Relaxed structures from a DFT study of gaseous SnCl4(NMe3); name: tetrachloro(trimethylamine)tin

They can include metastable forms and fragments. An ion may have rearranged or come apart. Learned potentials proposed many of the starting structures.

The neutral form of SnCl4(NMe3) (3 C, 4 Cl, 9 H, 1 N and 1 Sn atoms, singlet), relaxed in ωB97X-D3(BJ):
18
pbc="F F F"
Sn 0.568 1.799 -0.68
Cl 2.632 0.802 -1.055
Cl 0.035 2.571 1.444
Cl 1.232 3.891 -1.465
Cl -1.119 1.545 -2.255
C -1.518 -0.272 0.546
N -0.101 -0.322 0.122
C 0.738 -0.711 1.278
C 0.049 -1.335 -0.948
H -2.146 0.008 -0.308
H -1.828 -1.262 0.92
H -1.635 0.472 1.343
H 0.422 -1.7 1.649
H 1.789 -0.756 0.969
H 0.625 0.031 2.077
H 1.098 -1.384 -1.261
H -0.574 -1.056 -1.806
H -0.267 -2.322 -0.57

The cation of SnCl4(NMe3) (3 C, 4 Cl, 9 H, 1 N and 1 Sn atoms, charge +1, doublet), relaxed in ωB97X-D3(BJ):
18
pbc="F F F"
Sn 1.14 2.22 -1.702
Cl 1.098 2.733 0.526
Cl -1.013 1.681 -2.255
Cl 1.982 3.872 -2.971
Cl 2.328 0.273 -1.865
C -1.552 0.011 0.971
N -0.419 -0.816 0.626
C 0.76 -0.808 1.459
C -0.484 -1.686 -0.525
H -2.35 -0.103 0.229
H -1.908 -0.281 1.974
H -1.218 1.061 1.021
H 0.912 -1.824 1.864
H 1.633 -0.559 0.832
H 0.652 -0.081 2.271
H 0.462 -2.224 -0.653
H -0.704 -1.074 -1.416
H -1.319 -2.394 -0.384

The anion of SnCl4(NMe3) (3 C, 4 Cl, 9 H, 1 N and 1 Sn atoms, charge -1, doublet), relaxed in ωB97X-D3(BJ):
18
pbc="F F F"
Sn -1.843 0.988 -0.684
Cl -2.79 -0.502 0.948
Cl -3.953 1.999 -1.346
Cl -1.591 -0.501 -2.717
Cl -1.034 2.93 0.724
C 0.387 -1.625 -0.144
N 0.43 -0.189 0.119
C 1.427 0.474 -0.715
C 0.668 0.065 1.537
H -0.427 -2.074 0.443
H 0.179 -1.8 -1.207
H 1.348 -2.109 0.133
H 1.189 0.296 -1.774
H 2.451 0.098 -0.506
H 1.398 1.557 -0.523
H -0.147 -0.38 2.125
H 0.673 1.147 1.723
H 1.636 -0.374 1.863

The neutral form of SnCl3(NMe3) (3 C, 3 Cl, 9 H, 1 N and 1 Sn atoms, doublet), relaxed in ωB97X-D3(BJ):
17
pbc="F F F"
Sn 0.159 1.832 -1.165
Cl 2.563 1.608 -1.073
Cl -1.082 0.738 -2.929
Cl -1.005 2.985 0.612
C -1.438 -0.407 0.298
N -0.009 -0.098 0.062
C 0.623 -1.212 -0.682
C 0.679 0.083 1.361
H -1.522 -1.336 0.885
H -1.902 0.42 0.85
H -1.947 -0.533 -0.666
H 0.112 -1.342 -1.644
H 1.679 -0.977 -0.859
H 0.543 -2.14 -0.092
H 1.737 0.313 1.182
H 0.213 0.911 1.907
H 0.597 -0.844 1.952

The cation of SnCl3(NMe3) (3 C, 3 Cl, 9 H, 1 N and 1 Sn atoms, charge +1, singlet), relaxed in ωB97X-D3(BJ):
17
pbc="F F F"
Sn 0.2 1.578 -1.126
Cl 2.435 1.792 -1.327
Cl -0.872 1.005 -3.025
Cl -0.809 3.205 0.063
C -1.476 -0.406 0.336
N -0.02 -0.161 0.115
C 0.603 -1.326 -0.581
C 0.667 0.094 1.415
H -1.598 -1.296 0.971
H -1.921 0.465 0.835
H -1.969 -0.576 -0.631
H 0.096 -1.491 -1.542
H 1.669 -1.122 -0.751
H 0.496 -2.221 0.049
H 1.733 0.286 1.234
H 0.209 0.963 1.906
H 0.558 -0.791 2.059

The anion of SnCl3(NMe3) (3 C, 3 Cl, 9 H, 1 N and 1 Sn atoms, charge -1, singlet), relaxed in ωB97X-D3(BJ):
17
pbc="F F F"
Sn 2.808 -2.862 -1.182
Cl 1.417 -1.411 -2.587
Cl 0.948 -3.891 0.036
Cl 3.317 -1.167 0.517
C 0.479 1.503 0.105
N -0.698 0.894 0.713
C -1.899 1.258 -0.014
C -0.551 -0.558 0.776
H 1.379 1.219 0.669
H 0.634 1.176 -0.945
H 0.38 2.602 0.125
H -2.784 0.82 0.477
H -2.02 2.355 -0.021
H -1.885 0.907 -1.071
H 0.365 -0.822 1.323
H -0.478 -1.025 -0.226
H -1.413 -0.996 1.306
